Relaxed structures: W(110) on N-ended Ta2N(0001) (ε-Fe2N structure)

The metal film is strained to fit the substrate, and the learned potential PET-MAD placed it. DFT then relaxed the substrate's upper half and the film's two nearest planes, with the rest of the film rigid.

The substrate's slab alone (18 N and 36 Ta atoms), relaxed in r2SCAN+rVV10:
54
Lattice="5.2789 0 0 2.6395 13.7151 0 0 0 27.6389" pbc="T T F"
Ta 1.843 -0.001 5.504
Ta 4.36 1.595 5.501
Ta 1.722 2.978 5.5
Ta 4.483 4.571 5.504
Ta 1.721 6.167 5.501
Ta 4.362 7.549 5.5
Ta 1.843 9.143 5.504
Ta 4.36 10.739 5.501
Ta 7.001 12.121 5.5
N 0.001 0 6.625
N 2.64 4.572 6.625
N 5.28 9.144 6.625
Ta 3.531 0 7.868
Ta 0.874 1.514 7.87
Ta 3.513 3.058 7.87
Ta 0.892 4.572 7.868
Ta 3.513 6.085 7.87
Ta 6.153 7.63 7.87
Ta 3.531 9.143 7.868
Ta 6.153 10.657 7.87
Ta 3.513 12.202 7.87
N 2.639 1.524 9.115
N 5.279 3.048 9.115
N 5.279 6.096 9.115
N 2.639 7.62 9.115
N 2.639 10.667 9.115
N 5.279 12.191 9.115
Ta 1.77 0 10.377
Ta 4.394 1.531 10.377
Ta 1.754 3.039 10.378
Ta 4.409 4.572 10.377
Ta 1.755 6.103 10.377
Ta 4.393 7.611 10.378
Ta 1.77 9.143 10.377
Ta 4.394 10.675 10.377
Ta 7.033 12.182 10.378
N 0 -0.001 11.552
N 2.639 4.571 11.552
N 5.279 9.143 11.552
Ta 3.473 0 12.803
Ta 0.902 1.562 12.803
Ta 3.542 3.008 12.804
Ta 6.112 4.572 12.803
Ta 3.542 6.134 12.803
Ta 6.182 7.58 12.804
Ta 3.473 9.144 12.803
Ta 6.181 10.705 12.803
Ta 3.542 12.152 12.804
N 2.639 1.524 13.728
N 5.28 3.047 13.728
N 5.279 6.096 13.728
N 2.64 7.619 13.728
N 2.639 10.668 13.728
N 5.279 12.191 13.728

The strained film alone (40 W atoms), relaxed in r2SCAN+rVV10:
40
Lattice="5.2789 0 0 2.6395 13.7151 0 0 0 27.6389" pbc="T T F"
W 4.995 0.854 15.956
W 2.091 2.226 15.956
W 4.467 3.597 15.956
W 1.563 4.969 15.956
W 3.939 6.34 15.956
W 6.314 7.712 15.956
W 3.411 9.083 15.956
W 5.786 10.455 15.956
W 2.883 11.826 15.956
W 5.258 13.198 15.956
W 1.16 0.175 18.092
W 3.536 1.546 18.092
W 0.632 2.918 18.092
W 3.008 4.289 18.092
W 5.383 5.661 18.092
W 2.48 7.032 18.092
W 4.856 8.404 18.092
W 1.952 9.775 18.092
W 4.328 11.147 18.092
W 6.703 12.518 18.092
W 4.987 0.861 20.307
W 2.083 2.232 20.307
W 4.459 3.604 20.307
W 1.555 4.975 20.307
W 3.931 6.347 20.307
W 6.306 7.718 20.307
W 3.403 9.09 20.307
W 5.779 10.461 20.307
W 2.875 11.833 20.307
W 5.251 13.204 20.307
W 1.16 0.175 22.542
W 3.535 1.546 22.542
W 0.632 2.918 22.542
W 3.007 4.289 22.542
W 5.383 5.661 22.542
W 2.479 7.032 22.542
W 4.855 8.404 22.542
W 1.951 9.776 22.542
W 4.327 11.147 22.542
W 6.702 12.518 22.542
